Relaxed surfaces of Ti3Si2 (P4/mbm)

Miller indices refer to the conventional cell with roughly a = 6.7 Å, c = 3.4 Å. A slab's termination, or an adsorbate's site, needn't be the most stable one. Unless it was free, the lattice is the bulk crystal's, which may come from another functional.

A (211) slab with Si4Ti2 beyond the crystal's formula (22 Si and 29 Ti atoms), relaxed in r2SCAN:
51
Lattice="7.4873 0 0 -3.0928 9.0128 0 0 0 25.9148" pbc="T T F"
Si 7.361 0.175 7.924
Si 3.765 1.872 8.099
Si -0.771 4.128 8.079
Ti -1.247 6.624 8.23
Ti 1.207 2.507 8.482
Ti 1.362 5.562 8.547
Si 3.667 6.829 8.513
Ti 1.712 8.475 8.607
Si 2.277 0.109 8.663
Ti 4.217 4.271 8.922
Ti 5.98 1.978 9.447
Si 2.182 3.954 10.409
Ti -2.787 8.736 10.425
Si 5.125 6.179 10.461
Ti 3.198 1.528 10.721
Ti -0.38 4.584 10.662
Ti -0.115 7.557 10.69
Si 0.659 2.183 10.99
Si 2.108 8.979 11.009
Ti 2.604 6.387 11.068
Ti 4.395 4.081 11.842
Ti 6.199 1.794 12.579
Si 0.634 5.978 12.665
Si 3.594 8.218 12.723
Ti -1.907 6.619 12.93
Ti 1.424 0.59 12.957
Ti 1.662 3.574 12.985
Si 3.648 1.975 13.191
Si -0.879 4.215 13.25
Ti 1.044 8.399 13.336
Ti 2.848 6.112 14.073
Ti 4.639 3.806 14.847
Si 5.135 1.214 14.906
Si -0.904 8.01 14.925
Ti -0.13 2.637 15.224
Ti 4.044 8.665 15.193
Ti 0.136 5.609 15.253
Ti 2.543 1.458 15.49
Si 2.117 4.014 15.454
Si 5.061 6.239 15.506
Ti 1.263 8.215 16.468
Ti 3.026 5.922 16.993
Si 0.571 1.072 17.252
Ti 5.531 1.718 17.308
Si 3.576 3.364 17.402
Ti 5.881 4.632 17.368
Ti -1.451 7.686 17.433
Ti 1.003 3.57 17.685
Si 0.527 6.065 17.836
Si 3.477 8.321 17.816
Si 2.975 1.005 17.991

A (211) slab with Si4Ti beyond the crystal's formula (42 Si and 58 Ti atoms), relaxed in r2SCAN:
100
Lattice="9.5286 0 0 -4.6682 14.1639 0 0 0 25.9148" pbc="T T F"
Si 0.199 0.057 7.931
Si 2.982 2.89 8.106
Si 6.594 6.47 8.077
Si 5.364 9.989 8.103
Si -0.518 13.551 8.089
Ti -0.409 6.12 8.247
Ti 2.004 13.187 8.24
Si 7.699 1.396 8.522
Ti 4.457 5.059 8.505
Si 0.562 8.509 8.549
Ti -2.701 12.206 8.503
Ti 0.371 2.706 8.616
Ti 7.249 3.978 8.564
Si 1.821 4.868 8.647
Ti 2.743 9.863 8.615
Ti 0.133 11.078 8.566
Si 4.225 11.99 8.698
Ti 5.103 1.713 8.931
Ti -2.023 8.81 8.948
Ti 2.358 0.772 9.455
Ti 4.926 7.909 9.583
Ti 2.088 6.919 10.21
Si 5.476 3.732 10.432
Si -1.649 10.829 10.439
Ti 4.501 13.967 10.44
Si 6.612 0.23 10.469
Si -0.489 7.335 10.456
Ti 2.857 3.527 10.715
Ti 0.095 4.739 10.685
Ti 6.892 5.958 10.665
Ti 2.508 11.827 10.705
Ti -0.211 13.044 10.677
Ti 5.267 10.656 10.766
Si 0.714 2.169 11.013
Si 4.267 5.761 10.956
Si 3.144 9.26 10.978
Si -2.819 12.839 11.013
Ti 7.637 2.54 11.073
Ti 0.519 9.647 11.066
Ti 4.875 1.599 11.856
Ti -2.252 8.692 11.86
Ti 2.115 0.634 12.592
Ti 4.55 7.732 12.573
Si 9.038 1.014 12.731
Si 7.879 4.541 12.657
Si 1.936 8.074 12.651
Si 0.78 11.628 12.67
Ti 2.507 5.529 12.903
Ti -0.219 6.734 12.905
Ti 2.217 13.814 12.93
Ti 5.265 4.355 12.985
Ti -1.827 11.434 13.01
Ti 4.976 12.64 13.011
Si 3.113 2.991 13.184
Si 6.703 6.541 13.245
Ti 0.507 3.37 13.323
Si 5.547 10.094 13.264
Ti 2.933 10.436 13.342
Si -0.396 13.628 13.258
Ti 7.276 2.406 14.059
Ti 0.206 9.477 14.055
Ti 4.514 1.465 14.842
Ti -2.565 8.521 14.848
Si 1.908 1.835 14.902
Si 0.773 5.33 14.901
Si 4.339 8.909 14.937
Si 3.216 12.408 14.959
Ti 2.216 7.513 15.149
Ti 9.294 0.477 15.2
Ti 7.694 5.125 15.238
Ti 4.975 6.341 15.21
Ti -2.141 13.43 15.23
Ti 0.591 12.21 15.25
Si 5.539 3.775 15.446
Si 6.675 0.273 15.483
Ti 2.982 4.201 15.475
Si -0.396 7.34 15.476
Si -1.556 10.834 15.459
Ti 5.395 11.249 15.704
Ti 2.557 10.26 16.332
Ti 0.265 3.233 16.46
Ti 7.048 2.292 16.984
Ti -0.023 9.359 16.967
Si 3.258 6.178 17.216
Ti 2.252 1.298 17.299
Ti -2.178 7.091 17.349
Ti 4.74 8.306 17.3
Si -3.867 13.3 17.268
Ti 4.902 0.027 17.351
Si 4.452 2.609 17.392
Ti 0.655 5.963 17.412
Si -2.608 9.66 17.366
Ti 3.026 13.109 17.41
Ti 5.479 4.982 17.675
Ti -1.637 12.049 17.668
Si -0.36 1.115 17.809
Si 8.001 4.618 17.826
Si 2.119 8.18 17.812
Si 0.889 11.699 17.838
Si 2.423 3.947 17.984

A (211) slab with Si2Ti beyond the crystal's formula (22 Si and 31 Ti atoms), relaxed in r2SCAN:
53
Lattice="7.4873 0 0 -3.0928 9.0128 0 0 0 27.3854" pbc="T T F"
Ti 1.299 8.175 7.717
Si 2.679 6.349 8.619
Si 5.177 1.307 8.763
Si -0.949 8.024 8.783
Ti 4.66 3.791 8.947
Ti 3.955 8.593 9.236
Ti -0.206 2.745 9.339
Si 2.09 3.939 9.288
Ti 0.186 5.664 9.318
Si 5.113 6.233 9.425
Ti 2.691 1.379 9.659
Ti 1.313 8.148 10.341
Si 0.632 1.056 11.129
Ti 3.145 5.845 11.139
Si 3.572 3.286 11.19
Ti 5.557 1.691 11.394
Ti 5.831 4.648 11.412
Ti -1.437 7.656 11.449
Ti 1.064 3.485 11.811
Si 0.554 6.069 11.757
Si 3.522 8.302 11.752
Ti 2.843 1.19 12.575
Ti 1.558 7.911 13.303
Si -0.912 3.083 13.402
Si 2.055 5.314 13.457
Ti 0.12 0.689 13.725
Ti 4.03 3.711 13.66
Ti 4.272 6.706 13.693
Si -0.998 8.099 13.929
Si 5.062 1.317 13.984
Ti -0.501 5.502 14.082
Ti 1.307 3.21 14.81
Ti 3.086 0.915 15.574
Si 5.023 5.111 15.634
Si 0.503 7.344 15.628
Ti 2.494 5.757 15.936
Ti 6.08 2.709 15.992
Ti 2.713 8.765 15.974
Si 0.578 1.114 16.196
Ti -2.088 7.568 16.247
Si 3.518 3.344 16.257
Ti -0.255 5.264 17.044
Ti 1.459 3.021 17.727
Ti 4.356 1.655 18.046
Si 3.431 7.18 17.961
Si 2.06 0.461 18.098
Ti 4.589 4.819 18.15
Ti 0.871 7.748 18.068
Ti 6.977 0.609 18.438
Si -1.027 3.093 18.623
Si 2.007 5.389 18.603
Si -1.621 7.064 18.767
Ti -0.242 5.237 19.668

A (211) slab with Si2Ti2 beyond the crystal's formula (20 Si and 29 Ti atoms), relaxed in r2SCAN:
49
Lattice="7.4873 0 0 -3.0928 9.0128 0 0 0 24.4442" pbc="T T F"
Si 2.254 3.879 7.38
Si 5.167 6.17 7.351
Ti -2.797 8.683 7.52
Ti -0.292 4.596 7.796
Ti -0.174 7.584 7.849
Si 2.112 8.825 7.827
Ti 3.213 1.442 7.882
Si 0.727 2.175 7.948
Ti 2.653 6.279 8.226
Ti 4.363 4.127 8.85
Ti 6.203 1.767 9.493
Si 0.626 5.989 9.726
Si 3.557 8.207 9.726
Ti -1.939 6.618 9.943
Ti 1.425 0.577 9.962
Ti 1.66 3.588 10.027
Si 3.652 2.012 10.244
Si -0.899 4.2 10.25
Ti 1.046 8.423 10.335
Ti 2.841 6.112 11.141
Si 5.162 1.251 11.922
Ti 4.638 3.834 11.851
Si -0.916 8.015 11.926
Ti -0.122 2.629 12.222
Ti 4.04 8.665 12.169
Ti 0.11 5.605 12.275
Si 2.081 4.007 12.522
Si 5.066 6.255 12.518
Ti 2.605 1.424 12.593
Ti 1.309 8.159 13.303
Ti 3.104 5.848 14.109
Si 0.654 1.058 14.194
Si 3.59 3.246 14.2
Ti 5.583 1.67 14.417
Ti 5.817 4.68 14.483
Ti -1.398 7.652 14.501
Si 0.593 6.064 14.718
Si 3.524 8.282 14.718
Ti 1.04 3.491 14.951
Ti 2.879 1.131 15.594
Ti 1.497 7.991 16.218
Si -0.972 3.083 16.496
Ti 0.047 0.662 16.648
Ti 4.03 3.815 16.562
Si 2.038 5.445 16.617
Ti 4.324 6.687 16.595
Ti -0.541 5.588 16.925
Si 4.989 1.378 17.064
Si -1.017 8.101 17.093

A (211) slab with Si2 beyond the crystal's formula (42 Si and 60 Ti atoms), relaxed in r2SCAN:
102
Lattice="9.5286 0 0 -4.6682 14.1639 0 0 0 25.9148" pbc="T T F"
Ti 2.766 7.203 7.655
Si 0.196 0.065 7.925
Si 2.987 2.894 8.104
Si 6.552 6.505 8.06
Si 5.364 9.967 8.081
Si -0.517 13.566 8.085
Ti -0.443 6.097 8.242
Ti 2.001 13.191 8.234
Si 7.697 1.405 8.519
Ti 4.441 5.083 8.527
Si 0.618 8.478 8.492
Ti 0.107 11.088 8.535
Ti -2.687 12.208 8.488
Ti 0.367 2.731 8.61
Ti 7.264 3.992 8.575
Si 1.824 4.929 8.551
Ti 2.761 9.855 8.679
Si 4.233 11.99 8.666
Ti 5.105 1.716 8.93
Ti -2.003 8.803 8.934
Ti 2.357 0.775 9.46
Ti 4.815 7.874 9.502
Ti 2.109 6.925 10.278
Si 5.469 3.722 10.44
Si -1.643 10.825 10.422
Ti 4.503 13.974 10.434
Si 6.612 0.23 10.463
Si -0.476 7.316 10.451
Ti 6.887 5.955 10.648
Ti 2.839 3.555 10.703
Ti 0.089 4.729 10.668
Ti 5.267 10.649 10.73
Ti 2.521 11.834 10.708
Ti -0.213 13.04 10.666
Si 0.713 2.176 11.009
Si 4.279 5.742 10.999
Si 3.147 9.271 11.037
Si -2.821 12.834 11.001
Ti 7.635 2.539 11.078
Ti 0.525 9.636 11.056
Ti 4.864 1.594 11.849
Ti -2.224 8.695 11.857
Ti 2.117 0.635 12.584
Ti 4.551 7.719 12.571
Si 9.041 1.014 12.732
Si 7.882 4.546 12.656
Si 1.935 8.084 12.696
Si 0.776 11.625 12.669
Ti 2.517 5.536 12.932
Ti -0.22 6.738 12.922
Ti 2.213 13.819 12.923
Ti 5.27 4.35 12.992
Ti -1.826 11.43 12.993
Ti 4.966 12.633 12.982
Si 3.11 2.991 13.182
Si 6.707 6.543 13.245
Si 5.548 10.085 13.219
Ti 0.506 3.369 13.331
Ti 2.932 10.45 13.344
Si -0.399 13.623 13.259
Ti 7.287 2.411 14.066
Ti 0.178 9.474 14.058
Ti 4.516 1.465 14.837
Si 1.91 1.828 14.906
Si 0.775 5.335 14.914
Ti -2.571 8.533 14.859
Si 4.336 8.898 14.877
Si 3.204 12.427 14.916
Ti 9.312 0.45 15.212
Ti 7.696 5.129 15.248
Ti 4.962 6.335 15.207
Ti 2.215 7.52 15.184
Ti -2.135 13.439 15.247
Ti 0.596 12.213 15.266
Si 6.682 0.282 15.475
Si 5.539 3.775 15.452
Ti 2.98 4.195 15.48
Si -0.403 7.344 15.493
Si -1.57 10.852 15.464
Ti 5.374 11.244 15.637
Ti 2.668 10.295 16.413
Ti 0.266 3.229 16.455
Ti 7.046 2.289 16.985
Ti -0.043 9.365 16.981
Si 3.25 6.179 17.249
Ti 4.722 8.314 17.235
Ti 4.887 0.013 17.34
Ti 2.256 1.273 17.305
Si 4.454 2.6 17.395
Ti 0.641 5.961 17.427
Ti -2.153 7.081 17.38
Si -2.663 9.691 17.423
Ti 3.042 13.086 17.388
Si -3.869 13.239 17.364
Ti 5.482 4.978 17.68
Ti -1.603 12.072 17.672
Si -0.365 1.111 17.811
Si 8 4.603 17.83
Si 2.119 8.202 17.834
Si 0.931 11.664 17.855
Si 2.426 3.939 17.99
Ti 4.717 10.966 18.26

A (211) slab (40 Si and 60 Ti atoms), relaxed in r2SCAN:
100
Lattice="9.5286 0 0 -4.6682 14.1639 0 0 0 25.9148" pbc="T T F"
Ti 0.347 0.121 7.668
Si 2.933 2.857 8.092
Si 6.588 6.482 8.084
Si 5.369 9.976 8.104
Si -0.552 13.586 8.071
Ti -0.408 6.112 8.255
Ti 1.988 13.174 8.255
Si 7.718 1.394 8.499
Ti 7.204 3.996 8.548
Ti 4.459 5.051 8.507
Si 0.564 8.51 8.557
Ti 2.746 9.89 8.618
Ti 0.145 11.079 8.586
Si 4.253 12.03 8.588
Ti -2.672 12.166 8.55
Ti 0.335 2.77 8.685
Si 1.835 4.885 8.654
Ti 5.097 1.727 8.945
Ti -2.021 8.818 8.957
Ti 2.385 0.779 9.516
Ti 4.92 7.901 9.588
Ti 2.087 6.927 10.224
Ti 4.538 14.011 10.295
Si 5.469 3.741 10.445
Si 6.622 0.238 10.459
Si -0.489 7.338 10.458
Si -1.642 10.817 10.468
Ti 2.857 3.534 10.727
Ti 0.1 4.755 10.705
Ti 6.889 5.962 10.671
Ti 5.268 10.649 10.748
Ti 2.514 11.822 10.686
Ti -0.213 13.046 10.662
Si 0.719 2.186 11.041
Si 4.262 5.763 10.965
Si 3.145 9.261 10.975
Si -2.824 12.829 11.025
Ti 7.634 2.548 11.061
Ti 0.529 9.642 11.071
Ti 4.885 1.612 11.873
Ti -2.25 8.688 11.867
Ti 2.12 0.635 12.584
Ti 4.55 7.731 12.578
Si 9.035 1.002 12.702
Si 7.876 4.543 12.662
Si 1.94 8.076 12.658
Si 0.784 11.631 12.66
Ti 2.516 5.538 12.925
Ti -0.217 6.734 12.9
Ti 2.218 13.813 12.923
Ti 5.265 4.356 12.992
Ti -1.829 11.434 13.014
Ti 4.967 12.631 12.99
Si 3.116 3.003 13.213
Ti 0.503 3.37 13.331
Si 6.699 6.537 13.254
Si 5.543 10.093 13.256
Ti 2.933 10.438 13.337
Si -0.393 13.626 13.253
Ti 7.266 2.392 14.042
Ti 0.204 9.481 14.048
Ti -2.575 8.527 14.843
Ti 4.517 1.457 14.854
Si 1.903 1.819 14.874
Si 0.778 5.339 14.89
Si 4.338 8.908 14.94
Si 3.221 12.405 14.95
Ti 9.294 0.47 15.188
Ti 4.969 6.347 15.229
Ti 2.215 7.52 15.166
Ti 0.594 12.207 15.244
Ti -2.146 13.413 15.21
Ti 7.696 5.123 15.252
Si -0.404 7.352 15.447
Si 6.682 0.264 15.47
Si 5.529 3.767 15.456
Si -1.557 10.831 15.457
Ti 2.945 4.157 15.62
Ti 5.396 11.242 15.69
Ti 2.562 10.268 16.327
Ti 0.238 3.226 16.399
Ti 7.054 2.278 16.97
Ti -0.025 9.35 16.957
Ti 2.287 1.234 17.23
Si 3.229 6.139 17.327
Ti -2.191 7.089 17.329
Ti 4.737 8.279 17.296
Si -3.88 13.283 17.261
Ti 4.947 0.009 17.367
Si 4.433 2.611 17.416
Ti 0.626 6.002 17.364
Si -2.61 9.658 17.358
Ti 3.024 13.118 17.408
Ti 5.495 4.995 17.66
Ti -1.638 12.057 17.66
Si -0.311 1.148 17.823
Si -1.494 4.583 17.844
Si 2.113 8.193 17.81
Si 0.894 11.686 17.831
Ti 2.275 3.884 18.247

A (211) slab with Si10Ti2 beyond the crystal's formula (46 Si and 56 Ti atoms), relaxed in r2SCAN:
102
Lattice="9.5286 0 0 -4.6682 14.1639 0 0 0 25.9148" pbc="T T F"
Si 2.634 7.171 7.915
Si 0.368 0.1 7.983
Si 2.999 2.924 8.105
Si 6.575 6.465 8.067
Si 5.357 10.043 8.104
Si -0.681 13.519 8.061
Ti -0.441 6.113 8.21
Si 7.71 1.358 8.543
Ti 7.247 3.963 8.516
Ti 4.396 5.135 8.459
Si 0.558 8.491 8.491
Ti 0.068 11.051 8.526
Ti -2.753 12.194 8.501
Si 1.597 13.15 8.537
Ti 0.36 2.668 8.603
Si 1.78 4.888 8.641
Ti 2.757 9.802 8.597
Si 4.189 12.041 8.729
Ti 5.12 1.649 8.903
Ti -2.033 8.795 8.915
Ti 4.776 7.883 9.431
Ti 2.414 0.81 9.516
Si 5.456 3.719 10.374
Ti 2.056 6.895 10.404
Si -0.505 7.315 10.446
Si -1.658 10.812 10.419
Si 6.645 0.246 10.548
Ti 4.539 13.97 10.453
Ti 6.88 5.947 10.649
Ti 2.842 3.563 10.71
Ti 0.076 4.736 10.673
Ti 2.519 11.832 10.699
Ti -0.205 13.039 10.667
Ti 5.259 10.659 10.751
Si 0.715 2.185 11.02
Ti 7.632 2.536 11.049
Si 4.276 5.755 10.967
Si 3.129 9.266 10.998
Si -2.808 12.826 11.023
Ti 0.516 9.637 11.056
Ti 4.857 1.596 11.827
Ti -2.239 8.684 11.841
Ti 2.118 0.635 12.587
Ti 4.538 7.725 12.574
Si 9.042 1.015 12.734
Si 7.872 4.539 12.652
Si 1.929 8.102 12.706
Si 0.784 11.622 12.673
Ti 5.266 4.359 12.946
Ti 2.517 5.543 12.933
Ti -0.229 6.739 12.916
Ti -1.817 11.43 12.998
Ti 4.966 12.625 12.982
Ti 2.217 13.81 12.969
Si 3.109 2.99 13.181
Si 6.699 6.547 13.241
Si 5.554 10.067 13.209
Ti 0.504 3.37 13.328
Ti 2.945 10.444 13.341
Si -0.389 13.63 13.263
Ti 7.294 2.409 14.087
Ti 0.193 9.485 14.074
Ti 4.519 1.469 14.866
Si 1.908 1.82 14.895
Si 0.762 5.342 14.892
Ti -2.562 8.531 14.859
Si 4.354 8.903 14.916
Si 3.207 12.413 14.948
Ti 9.309 0.442 15.205
Ti 7.688 5.13 15.248
Ti 4.964 6.336 15.216
Ti 2.224 7.51 15.164
Ti -2.122 13.433 15.242
Ti 0.603 12.222 15.266
Si 5.506 3.759 15.366
Si 6.695 0.286 15.541
Ti 2.943 4.199 15.462
Si -0.388 7.357 15.496
Si -1.541 10.854 15.469
Ti 5.426 11.273 15.511
Ti 0.208 3.195 16.399
Ti 2.707 10.286 16.483
Ti 7.031 2.356 17.012
Ti -0.013 9.374 17
Si 3.294 6.128 17.186
Ti 2.263 1.337 17.312
Ti 4.726 8.367 17.318
Si -3.825 13.281 17.274
Ti 4.904 0.042 17.398
Si 4.441 2.647 17.372
Si 5.886 5.019 17.378
Ti 0.708 5.975 17.414
Ti -2.114 7.118 17.389
Si -2.604 9.678 17.423
Ti 3.087 13.034 17.456
Ti -1.605 12.056 17.704
Si 9.152 1.081 17.81
Si 2.126 8.126 17.811
Si 0.907 11.703 17.848
Si 2.255 3.904 17.932
Si -1.365 4.65 17.853
Si 4.849 10.997 18

A (211) slab with Ti beyond the crystal's formula (20 Si and 31 Ti atoms), relaxed in r2SCAN:
51
Lattice="7.4873 0 0 -3.0928 9.0128 0 0 0 25.9148" pbc="T T F"
Ti 7.246 0.292 7.665
Si 3.827 1.852 8.084
Si -0.797 4.077 8.066
Ti -1.226 6.615 8.25
Ti 1.241 2.545 8.529
Si 3.656 6.849 8.499
Si 2.216 0.126 8.554
Ti 1.35 5.526 8.557
Ti 1.641 8.42 8.681
Ti 4.197 4.262 8.94
Ti 5.97 2.002 9.52
Ti -2.85 8.759 10.29
Si 2.185 3.956 10.449
Si 5.112 6.187 10.454
Ti 3.199 1.529 10.712
Ti -0.383 4.575 10.652
Ti -0.126 7.561 10.69
Si 0.669 2.178 11.009
Si 2.088 8.98 11.037
Ti 2.599 6.392 11.064
Ti 4.386 4.089 11.863
Ti 6.199 1.799 12.574
Si 0.629 5.976 12.66
Si 3.606 8.223 12.704
Ti -1.908 6.62 12.917
Ti 1.424 0.59 12.957
Ti 1.664 3.573 12.997
Si 3.637 1.97 13.211
Si -0.874 4.217 13.254
Ti 1.044 8.394 13.34
Ti 2.856 6.105 14.052
Si 5.155 1.214 14.878
Ti 4.644 3.801 14.85
Si -0.913 8.016 14.905
Ti -0.119 2.632 15.225
Ti 4.043 8.664 15.203
Ti 0.138 5.618 15.262
Si 2.13 4.006 15.461
Si 5.058 6.237 15.466
Ti 2.605 1.435 15.625
Ti 1.273 8.191 16.395
Ti 3.046 5.932 16.974
Ti 5.602 1.773 17.234
Si 0.632 1.054 17.361
Si 3.586 3.345 17.415
Ti -1.595 4.667 17.358
Ti -1.486 7.648 17.386
Ti 0.981 3.579 17.665
Si 0.552 6.116 17.849
Si 3.416 8.342 17.831
Ti 3.089 0.889 18.25

A (211) slab with Ti beyond the crystal's formula (42 Si and 64 Ti atoms), relaxed in r2SCAN:
106
Lattice="9.5286 0 0 -4.6682 14.1639 0 0 0 27.3854" pbc="T T F"
Ti 0.22 3.216 7.647
Ti 2.639 10.268 7.715
Ti 7.442 2.452 8.354
Si 0.463 9.557 8.62
Si 2 1.814 8.787
Si 0.823 5.387 8.814
Si 4.422 8.849 8.759
Si 3.228 12.425 8.785
Ti 4.489 1.433 8.978
Ti -2.588 8.534 8.95
Ti 9.296 0.55 9.187
Ti 2.191 7.634 9.247
Si 5.473 3.829 9.288
Ti 7.769 5.063 9.305
Ti 5.048 6.405 9.337
Si -1.624 10.911 9.3
Ti 0.63 12.141 9.327
Ti -1.995 13.472 9.346
Si 6.673 0.216 9.356
Si -0.417 7.315 9.435
Ti 2.884 4.119 9.688
Ti 5.292 11.167 9.66
Ti 0.194 3.206 10.328
Ti 2.614 10.266 10.35
Ti 6.958 2.232 11.036
Si -3.875 13.226 11.122
Si 4.386 2.638 11.199
Si 3.217 6.155 11.153
Ti -0.161 9.299 11.15
Si -2.717 9.718 11.198
Ti 4.939 0.048 11.413
Ti 2.23 1.274 11.402
Ti -2.162 7.139 11.406
Ti 4.654 8.364 11.393
Ti 3.041 13.026 11.433
Ti 0.61 5.96 11.48
Si 9.142 1.06 11.725
Si 7.998 4.589 11.748
Ti 5.376 4.956 11.803
Si 2.035 8.143 11.763
Si 0.895 11.665 11.761
Ti -1.716 12.027 11.818
Ti 2.627 4.01 12.585
Ti 5.066 11.092 12.575
Ti -0.12 3.041 13.311
Ti 2.309 10.123 13.31
Si 6.791 3.405 13.424
Si 5.644 6.948 13.397
Si -1.458 14.025 13.404
Si -0.306 10.494 13.466
Ti 7.386 0.863 13.671
Ti 4.631 2.061 13.659
Ti 3.044 6.749 13.727
Ti 0.289 7.948 13.714
Ti -2.459 9.145 13.671
Ti -4.063 13.83 13.715
Si 3.313 12.48 13.919
Si 2.031 1.862 13.989
Si 0.884 5.406 13.961
Si 4.465 8.949 13.982
Ti -1.734 5.77 14.074
Ti 0.698 12.852 14.076
Ti 5.048 4.801 14.8
Ti -2.059 11.883 14.81
Si 5.64 0.668 15.622
Ti 2.299 3.854 15.582
Si -0.323 4.222 15.637
Ti 4.723 10.947 15.568
Si 2.112 11.309 15.625
Si -1.467 7.75 15.66
Ti 7.065 2.851 15.906
Ti 3.021 0.447 15.992
Ti 0.308 1.671 15.979
Ti 5.445 7.537 15.983
Ti 2.736 8.762 15.972
Ti -0.034 9.949 15.952
Si 4.458 2.656 16.232
Si 3.289 6.173 16.186
Si -3.804 13.256 16.187
Ti 3.168 13.676 16.235
Ti 0.717 6.579 16.349
Si -2.646 9.748 16.263
Ti 0.393 12.709 17.035
Ti 7.481 5.604 17.057
Ti 4.791 4.692 17.697
Ti -2.285 11.807 17.725
Si 8.092 1.495 17.951
Ti 2.627 2.406 18.048
Si 1.002 8.595 18.029
Ti 5.002 9.503 18.039
Ti 5.484 1.177 18.138
Ti -0.094 3.748 18.08
Si 2.202 4.981 18.098
Ti 2.377 10.833 18.058
Si 4.631 12.063 18.085
Ti -1.621 8.261 18.199
Ti 0.735 0.276 18.435
Ti 3.186 7.377 18.407
Si 6.852 3.424 18.572
Si 5.675 6.997 18.598
Si -0.221 10.55 18.601
Si -1.416 14.125 18.626
Si 2.544 13.418 18.765
Ti 0.233 6.359 19.031
Ti 7.455 5.594 19.738
Ti 0.368 12.707 19.671

A (211) slab with Ti beyond the crystal's formula (38 Si and 58 Ti atoms), relaxed in r2SCAN:
96
Lattice="9.5286 0 0 -4.6682 14.1639 0 0 0 24.4442" pbc="T T F"
Si 6.57 0.228 7.341
Si -0.487 7.282 7.361
Si -1.723 10.782 7.391
Ti 2.06 6.905 7.508
Ti 4.449 13.995 7.53
Si 0.578 2.225 7.842
Ti 6.866 5.957 7.816
Si 2.993 9.318 7.816
Ti -0.235 12.972 7.818
Ti 2.74 3.604 7.915
Ti 0.155 4.783 7.855
Si 4.273 5.641 7.942
Ti 5.183 10.674 7.881
Ti 2.566 11.888 7.852
Si -2.843 12.781 7.961
Ti 0.414 9.628 8.226
Ti 7.541 2.487 8.264
Ti 4.943 1.581 8.934
Ti -2.179 8.698 8.854
Ti 2.109 0.646 9.509
Ti 4.52 7.729 9.471
Si 9.06 1.045 9.746
Si 7.885 4.554 9.694
Si 1.94 8.137 9.715
Si 0.796 11.631 9.731
Ti -0.213 6.768 9.942
Ti 2.22 13.865 9.944
Ti 5.29 4.345 9.981
Ti 2.511 5.544 9.962
Ti -1.814 11.43 10.034
Ti 4.944 12.627 9.965
Si 3.159 2.97 10.25
Si 5.578 10.057 10.241
Ti 0.532 3.358 10.336
Si 6.697 6.576 10.258
Ti 2.96 10.441 10.333
Si -0.402 13.64 10.278
Ti 7.285 2.411 11.118
Ti 0.195 9.494 11.139
Ti 4.553 1.45 11.851
Si 1.94 1.793 11.941
Si 0.774 5.345 11.924
Ti -2.548 8.538 11.852
Si 4.365 8.875 11.913
Si 3.213 12.429 11.926
Ti 9.32 0.449 12.19
Ti 4.953 6.343 12.203
Ti 2.212 7.533 12.157
Ti -2.139 13.428 12.241
Ti 7.691 5.158 12.254
Ti 0.602 12.238 12.287
Si 6.709 0.262 12.52
Si 5.542 3.814 12.503
Si -0.398 7.342 12.518
Si -1.55 10.896 12.531
Ti 2.93 4.157 12.593
Ti 5.363 11.233 12.592
Ti 0.197 3.196 13.326
Ti 2.62 10.277 13.305
Ti 6.951 2.249 14.108
Ti -0.145 9.329 14.111
Si 4.324 2.637 14.195
Si 3.217 6.13 14.166
Si -2.763 9.713 14.203
Si -3.883 13.195 14.187
Ti 4.629 8.34 14.411
Ti 4.972 0.063 14.482
Ti 2.193 1.262 14.463
Ti 0.594 5.906 14.5
Ti -2.129 7.144 14.479
Ti 3.027 13.002 14.502
Si 7.952 4.562 14.698
Si 2.019 8.14 14.713
Si 0.874 11.634 14.729
Si 9.127 1.053 14.75
Ti 5.374 4.96 14.935
Ti -1.706 12.042 14.973
Ti 2.54 4.026 15.51
Ti 4.994 11.073 15.59
Ti -0.059 3.119 16.18
Ti 2.4 10.143 16.219
Ti 4.742 2.003 16.529
Si 5.658 6.99 16.483
Si -1.459 14.129 16.503
Ti 7.327 0.824 16.589
Si 6.905 3.382 16.603
Ti 3.05 6.799 16.626
Ti 0.249 7.883 16.592
Ti -2.369 9.097 16.563
Si -0.179 10.452 16.628
Ti -4.052 13.814 16.628
Ti -1.635 5.776 16.914
Ti 0.755 12.866 16.936
Si 0.913 5.379 17.103
Si 4.538 8.989 17.054
Si 3.302 12.489 17.084
